Relaxed structures from a DFT study of Nb on W's site at the ⟨100⟩ edge dislocation in W (Im-3m)

They can include metastable forms and reference structures, such as a clean host or a free molecule. Learned potentials proposed many of the starting structures, and made any amorphous part.

The host alone in the dipole's cell (W588), relaxed in PBEsol:
588
Lattice="33.445 0 0 0.0809 31.2054 2.2307 0 0 8.9226" pbc="T T T"
W 2.45 0.112 2.232
W 15.821 0.064 2.232
W 5.795 0.27 2.232
W 12.425 0.322 2.232
W 9.115 0.389 2.232
W 24.232 1.835 2.231
W 20.968 1.888 2.232
W 27.504 1.911 2.231
W 30.802 2.045 2.232
W 17.658 2.068 2.232
W 0.664 2.185 2.232
W 3.999 2.332 2.232
W 14.274 2.309 2.232
W 7.396 2.539 2.232
W 10.779 2.627 2.232
W 22.636 4.068 2.231
W 25.859 4.075 2.231
W 19.402 4.161 2.232
W 29.095 4.163 2.231
W 16.137 4.323 2.232
W 32.348 4.284 2.231
W 2.171 4.414 2.232
W 12.809 4.541 2.232
W 5.481 4.56 2.232
W 8.957 4.834 2.232
W 21.084 6.326 2.231
W 24.265 6.288 2.231
W 27.449 6.329 2.231
W 17.896 6.437 2.232
W 30.641 6.422 2.231
W 0.392 6.541 2.232
W 14.69 6.59 2.232
W 3.595 6.667 2.232
W 11.393 6.68 2.233
W 6.807 6.814 2.232
W 22.717 8.534 2.231
W 25.854 8.534 2.232
W 19.59 8.608 2.232
W 28.993 8.598 2.231
W 16.487 8.743 2.232
W 32.126 8.707 2.232
W 1.792 8.837 2.232
W 13.454 8.913 2.232
W 4.85 8.987 2.232
W 7.802 9.185 2.233
W 10.563 9.183 2.232
W 21.205 10.814 2.231
W 24.3 10.77 2.231
W 27.401 10.803 2.231
W 18.135 10.932 2.232
W 30.494 10.9 2.231
W 0.12 11.032 2.232
W 15.109 11.109 2.232
W 3.159 11.185 2.232
W 12.132 11.34 2.232
W 6.156 11.366 2.233
W 9.147 11.52 2.232
W 22.769 13.034 2.231
W 25.846 13.027 2.231
W 19.71 13.134 2.232
W 28.918 13.105 2.231
W 31.969 13.237 2.232
W 16.683 13.304 2.232
W 1.557 13.392 2.232
W 13.679 13.516 2.232
W 4.576 13.559 2.232
W 7.603 13.698 2.233
W 10.657 13.694 2.232
W 21.245 15.331 2.231
W 24.306 15.262 2.231
W 27.367 15.313 2.231
W 30.408 15.446 2.232
W 18.22 15.505 2.232
W 33.437 15.603 2.232
W 15.21 15.702 2.232
W 3.022 15.76 2.232
W 6.062 15.893 2.233
W 9.124 15.944 2.232
W 12.184 15.875 2.232
W 22.773 17.513 2.231
W 25.827 17.509 2.231
W 28.853 17.647 2.231
W 19.751 17.691 2.231
W 31.872 17.814 2.232
W 16.747 17.902 2.232
W 1.46 17.97 2.232
W 4.512 18.102 2.232
W 13.719 18.072 2.232
W 7.583 18.179 2.232
W 10.66 18.173 2.232
W 24.283 19.687 2.231
W 27.274 19.84 2.231
W 21.297 19.867 2.232
W 30.271 20.022 2.232
W 18.321 20.097 2.232
W 33.31 20.174 2.232
W 2.935 20.307 2.232
W 15.295 20.275 2.232
W 6.028 20.404 2.232
W 9.13 20.437 2.233
W 12.224 20.393 2.232
W 22.866 22.024 2.231
W 25.628 22.022 2.231
W 28.579 22.219 2.232
W 19.975 22.294 2.232
W 31.638 22.37 2.232
W 1.303 22.499 2.232
W 16.943 22.464 2.232
W 4.436 22.609 2.232
W 13.839 22.599 2.232
W 7.575 22.673 2.232
W 10.712 22.672 2.232
W 26.622 24.393 2.232
W 22.036 24.526 2.23
W 29.834 24.54 2.232
W 18.74 24.617 2.232
W 33.038 24.666 2.232
W 2.788 24.785 2.232
W 15.533 24.769 2.232
W 5.981 24.878 2.232
W 9.164 24.919 2.232
W 12.345 24.88 2.232
W 24.471 26.372 2.231
W 27.949 26.646 2.231
W 20.62 26.665 2.231
W 31.258 26.793 2.232
W 1.082 26.923 2.232
W 17.293 26.884 2.232
W 4.334 27.044 2.232
W 14.027 27.045 2.232
W 7.571 27.131 2.232
W 10.793 27.138 2.232
W 22.651 28.58 2.231
W 26.033 28.667 2.231
W 19.156 28.898 2.231
W 29.43 28.874 2.232
W 32.765 29.022 2.232
W 15.771 29.139 2.232
W 2.627 29.162 2.232
W 5.925 29.295 2.232
W 12.462 29.319 2.232
W 9.197 29.371 2.232
W 24.314 30.817 2.231
W 21.004 30.885 2.231
W 27.634 30.937 2.231
W 17.608 31.142 2.231
W 30.98 31.095 2.232
W 0.782 0.036 4.463
W 4.119 0.189 4.463
W 14.101 0.205 4.463
W 7.46 0.346 4.463
W 10.766 0.388 4.463
W 22.601 1.843 4.462
W 25.863 1.861 4.462
W 19.317 1.969 4.462
W 29.15 1.976 4.462
W 32.454 2.115 4.462
W 15.971 2.182 4.463
W 2.324 2.256 4.463
W 5.684 2.424 4.463
W 12.457 2.529 4.462
W 9.075 2.605 4.463
W 21.022 4.102 4.462
W 24.245 4.059 4.462
W 27.474 4.113 4.462
W 17.77 4.238 4.462
W 30.719 4.221 4.462
W 0.532 4.348 4.462
W 14.488 4.428 4.463
W 3.808 4.481 4.462
W 7.179 4.673 4.463
W 10.594 4.912 4.462
W 22.674 6.297 4.462
W 25.855 6.3 4.462
W 19.489 6.373 4.462
W 29.042 6.37 4.462
W 16.29 6.512 4.463
W 32.237 6.48 4.462
W 1.988 6.603 4.462
W 5.187 6.731 4.463
W 13.061 6.655 4.463
W 8.479 6.904 4.462
W 24.284 8.525 4.462
W 21.151 8.563 4.462
W 27.423 8.559 4.462
W 30.56 8.65 4.462
W 18.031 8.67 4.462
W 0.24 8.77 4.463
W 14.951 8.826 4.463
W 3.329 8.908 4.463
W 11.967 9.009 4.462
W 6.335 9.066 4.463
W 9.197 9.36 4.463
W 22.75 10.782 4.462
W 25.85 10.777 4.462
W 28.95 10.845 4.462
W 19.666 10.865 4.462
W 16.614 11.014 4.463
W 32.033 10.962 4.462
W 1.644 11.106 4.463
W 13.614 11.212 4.463
W 4.661 11.273 4.463
W 7.637 11.475 4.463
W 10.658 11.481 4.463
W 24.307 13.019 4.462
W 21.236 13.073 4.462
W 27.384 13.056 4.462
W 18.192 13.211 4.462
W 30.446 13.166 4.462
W 0.043 13.313 4.463
W 15.179 13.407 4.463
W 3.068 13.475 4.463
W 6.085 13.639 4.463
W 12.176 13.619 4.463
W 9.13 13.722 4.463
W 22.773 15.28 4.462
W 25.839 15.273 4.462
W 19.729 15.409 4.462
W 28.889 15.375 4.462
W 31.923 15.523 4.463
W 16.715 15.603 4.462
W 1.506 15.683 4.463
W 4.54 15.832 4.463
W 13.7 15.797 4.463
W 7.59 15.934 4.463
W 10.656 15.927 4.463
W 24.299 17.484 4.462
W 21.254 17.588 4.462
W 27.344 17.567 4.462
W 30.362 17.732 4.462
W 18.251 17.799 4.462
W 33.387 17.894 4.462
W 2.984 18.04 4.463
W 15.238 17.995 4.463
W 12.194 18.134 4.463
W 6.046 18.15 4.463
W 9.122 18.188 4.463
W 22.772 19.726 4.462
W 25.793 19.731 4.462
W 28.769 19.934 4.462
W 19.815 19.995 4.462
W 31.785 20.1 4.462
W 1.396 20.244 4.463
W 16.815 20.193 4.462
W 13.763 20.342 4.463
W 4.479 20.362 4.463
W 7.579 20.43 4.463
W 10.679 20.424 4.463
W 24.233 21.846 4.461
W 27.095 22.14 4.461
W 21.462 22.198 4.462
W 30.101 22.299 4.462
W 18.478 22.381 4.462
W 33.19 22.437 4.463
W 15.398 22.537 4.463
W 2.869 22.557 4.463
W 6.007 22.648 4.463
W 12.279 22.643 4.463
W 9.146 22.682 4.463
W 24.951 24.303 4.463
W 28.242 24.476 4.462
W 20.368 24.552 4.462
W 31.441 24.603 4.463
W 1.193 24.727 4.463
W 17.139 24.695 4.462
W 4.387 24.837 4.463
W 13.94 24.833 4.462
W 7.574 24.906 4.463
W 10.756 24.91 4.463
W 22.834 26.296 4.463
W 26.25 26.533 4.462
W 29.621 26.726 4.463
W 18.941 26.778 4.462
W 32.898 26.858 4.463
W 2.71 26.986 4.463
W 15.66 26.969 4.463
W 5.955 27.094 4.463
W 9.185 27.148 4.463
W 12.408 27.104 4.463
W 24.354 28.602 4.462
W 20.972 28.678 4.463
W 27.746 28.783 4.462
W 17.459 29.025 4.462
W 31.105 28.95 4.462
W 0.975 29.091 4.463
W 4.279 29.231 4.463
W 14.112 29.238 4.463
W 7.566 29.346 4.463
W 10.829 29.363 4.463
W 22.663 30.819 4.462
W 25.969 30.861 4.462
W 19.328 31.002 4.462
W 29.31 31.018 4.462
W 32.647 31.17 4.462
W 2.45 0.112 6.693
W 15.821 0.064 6.694
W 5.795 0.27 6.694
W 12.425 0.322 6.694
W 9.115 0.389 6.694
W 24.232 1.835 6.692
W 20.968 1.888 6.693
W 27.504 1.911 6.692
W 30.802 2.045 6.693
W 17.658 2.068 6.693
W 0.664 2.185 6.693
W 3.999 2.332 6.693
W 14.274 2.309 6.694
W 7.396 2.539 6.694
W 10.779 2.627 6.694
W 22.636 4.068 6.693
W 25.859 4.075 6.693
W 19.402 4.161 6.693
W 29.095 4.163 6.693
W 16.137 4.323 6.693
W 32.348 4.284 6.693
W 2.171 4.414 6.693
W 12.809 4.541 6.694
W 5.481 4.56 6.694
W 8.957 4.834 6.694
W 21.084 6.326 6.692
W 24.265 6.288 6.693
W 27.449 6.329 6.693
W 17.896 6.437 6.693
W 30.641 6.422 6.693
W 0.392 6.541 6.693
W 14.69 6.59 6.693
W 3.595 6.667 6.693
W 11.393 6.68 6.694
W 6.807 6.814 6.693
W 22.717 8.534 6.693
W 25.854 8.534 6.693
W 19.59 8.608 6.693
W 28.993 8.598 6.693
W 16.487 8.743 6.693
W 32.126 8.707 6.693
W 1.792 8.837 6.693
W 13.454 8.913 6.693
W 4.85 8.987 6.694
W 7.802 9.185 6.694
W 10.563 9.183 6.694
W 21.205 10.814 6.693
W 24.3 10.77 6.692
W 27.401 10.803 6.693
W 18.135 10.932 6.693
W 30.494 10.9 6.693
W 0.12 11.032 6.693
W 15.109 11.109 6.693
W 3.159 11.185 6.693
W 12.132 11.34 6.693
W 6.156 11.366 6.694
W 9.147 11.52 6.694
W 22.769 13.034 6.693
W 25.846 13.027 6.693
W 19.71 13.134 6.693
W 28.918 13.105 6.692
W 31.969 13.237 6.693
W 16.683 13.304 6.693
W 1.557 13.392 6.693
W 13.679 13.516 6.694
W 4.576 13.559 6.694
W 7.603 13.698 6.694
W 10.657 13.694 6.694
W 21.245 15.331 6.693
W 24.306 15.262 6.692
W 27.367 15.313 6.692
W 30.408 15.446 6.693
W 18.22 15.505 6.693
W 33.437 15.603 6.693
W 15.21 15.702 6.693
W 3.022 15.76 6.694
W 6.062 15.893 6.694
W 9.124 15.944 6.694
W 12.184 15.875 6.694
W 22.773 17.513 6.693
W 25.827 17.509 6.692
W 28.853 17.647 6.693
W 19.751 17.691 6.693
W 31.872 17.814 6.693
W 16.747 17.902 6.693
W 1.46 17.97 6.693
W 4.512 18.102 6.694
W 13.719 18.072 6.693
W 7.583 18.179 6.694
W 10.66 18.173 6.694
W 24.283 19.687 6.693
W 27.274 19.84 6.692
W 21.297 19.867 6.693
W 30.271 20.022 6.693
W 18.321 20.097 6.693
W 33.31 20.174 6.693
W 2.935 20.307 6.694
W 15.295 20.275 6.693
W 6.028 20.404 6.694
W 9.13 20.437 6.694
W 12.224 20.393 6.694
W 22.866 22.024 6.692
W 25.628 22.022 6.692
W 28.579 22.219 6.693
W 19.975 22.294 6.693
W 31.638 22.37 6.693
W 1.303 22.499 6.693
W 16.943 22.464 6.693
W 4.436 22.609 6.694
W 13.839 22.599 6.693
W 7.575 22.673 6.693
W 10.712 22.672 6.694
W 26.622 24.393 6.693
W 22.036 24.526 6.692
W 29.834 24.54 6.693
W 18.74 24.617 6.693
W 33.038 24.666 6.693
W 2.788 24.785 6.694
W 15.533 24.769 6.693
W 5.981 24.878 6.694
W 9.164 24.919 6.694
W 12.345 24.88 6.694
W 24.471 26.372 6.693
W 27.949 26.646 6.693
W 20.62 26.665 6.692
W 31.258 26.793 6.693
W 1.082 26.923 6.694
W 17.293 26.884 6.693
W 4.334 27.044 6.694
W 14.027 27.045 6.693
W 7.571 27.131 6.694
W 10.793 27.139 6.694
W 22.651 28.58 6.693
W 26.033 28.667 6.693
W 19.156 28.898 6.693
W 29.43 28.874 6.693
W 32.765 29.022 6.693
W 15.771 29.139 6.693
W 2.627 29.162 6.693
W 5.925 29.295 6.694
W 12.462 29.319 6.693
W 9.197 29.371 6.694
W 24.314 30.817 6.692
W 21.004 30.885 6.693
W 27.634 30.937 6.693
W 17.608 31.142 6.693
W 30.98 31.095 6.693
W 0.782 0.036 8.924
W 4.119 0.189 8.924
W 14.101 0.205 8.924
W 7.46 0.346 8.924
W 10.766 0.388 8.924
W 22.601 1.843 8.923
W 25.863 1.861 8.923
W 19.317 1.969 8.923
W 29.15 1.976 8.924
W 32.454 2.115 8.924
W 15.971 2.182 8.924
W 2.324 2.256 8.924
W 5.684 2.424 8.924
W 12.457 2.529 8.924
W 9.075 2.605 8.925
W 21.022 4.102 8.923
W 24.245 4.059 8.923
W 27.474 4.113 8.923
W 17.77 4.238 8.924
W 30.719 4.221 8.923
W 0.532 4.348 8.924
W 14.488 4.428 8.924
W 3.808 4.481 8.924
W 7.179 4.673 8.924
W 10.594 4.912 8.923
W 22.674 6.297 8.923
W 25.855 6.3 8.923
W 19.489 6.373 8.924
W 29.042 6.37 8.923
W 16.29 6.512 8.924
W 32.237 6.48 8.924
W 1.988 6.603 8.924
W 5.187 6.731 8.924
W 13.061 6.655 8.924
W 8.479 6.904 8.923
W 24.284 8.525 8.923
W 21.151 8.563 8.923
W 27.423 8.559 8.923
W 30.56 8.65 8.923
W 18.031 8.67 8.923
W 0.24 8.77 8.924
W 14.951 8.826 8.924
W 3.329 8.908 8.924
W 11.968 9.009 8.924
W 6.335 9.066 8.925
W 9.196 9.36 8.925
W 22.75 10.782 8.923
W 25.85 10.777 8.923
W 28.95 10.845 8.924
W 19.666 10.865 8.924
W 16.614 11.014 8.924
W 32.033 10.962 8.923
W 1.644 11.106 8.924
W 13.614 11.212 8.924
W 4.661 11.273 8.924
W 7.637 11.475 8.924
W 10.658 11.481 8.924
W 24.307 13.019 8.923
W 21.236 13.073 8.923
W 27.384 13.056 8.923
W 18.192 13.211 8.924
W 30.446 13.166 8.924
W 0.043 13.313 8.924
W 15.179 13.407 8.924
W 3.068 13.475 8.924
W 6.085 13.639 8.925
W 12.176 13.619 8.924
W 9.13 13.722 8.924
W 22.773 15.28 8.923
W 25.839 15.273 8.923
W 19.729 15.409 8.923
W 28.889 15.375 8.923
W 31.923 15.523 8.924
W 16.715 15.603 8.924
W 1.506 15.683 8.924
W 4.54 15.832 8.924
W 13.7 15.797 8.924
W 7.59 15.934 8.924
W 10.656 15.927 8.924
W 24.299 17.484 8.923
W 21.254 17.588 8.923
W 27.344 17.567 8.923
W 30.362 17.732 8.924
W 18.251 17.799 8.923
W 33.387 17.894 8.923
W 2.984 18.04 8.924
W 15.238 17.995 8.924
W 12.194 18.134 8.924
W 6.046 18.15 8.924
W 9.122 18.188 8.924
W 22.772 19.726 8.923
W 25.793 19.731 8.923
W 28.769 19.934 8.923
W 19.815 19.995 8.924
W 31.785 20.1 8.924
W 1.396 20.244 8.924
W 16.815 20.193 8.923
W 13.763 20.342 8.924
W 4.479 20.362 8.924
W 7.579 20.43 8.924
W 10.679 20.425 8.924
W 24.233 21.846 8.923
W 27.095 22.14 8.923
W 21.462 22.198 8.924
W 30.101 22.299 8.924
W 18.478 22.381 8.924
W 33.19 22.437 8.924
W 15.398 22.537 8.924
W 2.869 22.557 8.924
W 6.007 22.648 8.924
W 12.279 22.643 8.924
W 9.146 22.682 8.924
W 24.951 24.303 8.924
W 28.242 24.476 8.923
W 20.368 24.552 8.923
W 31.441 24.603 8.924
W 1.193 24.727 8.924
W 17.139 24.695 8.924
W 4.387 24.837 8.925
W 13.94 24.833 8.924
W 7.574 24.906 8.924
W 10.756 24.91 8.924
W 22.834 26.296 8.924
W 26.25 26.533 8.924
W 29.621 26.726 8.924
W 18.941 26.778 8.923
W 32.898 26.858 8.924
W 2.71 26.986 8.924
W 15.66 26.969 8.924
W 5.955 27.094 8.924
W 9.185 27.148 8.924
W 12.408 27.104 8.924
W 24.354 28.602 8.923
W 20.972 28.678 8.924
W 27.746 28.783 8.923
W 17.459 29.025 8.923
W 31.105 28.95 8.924
W 0.975 29.091 8.924
W 4.279 29.231 8.924
W 14.112 29.238 8.924
W 7.566 29.346 8.924
W 10.829 29.363 8.924
W 22.663 30.819 8.923
W 25.969 30.861 8.923
W 19.328 31.002 8.923
W 29.31 31.018 8.924
W 32.647 31.17 8.924
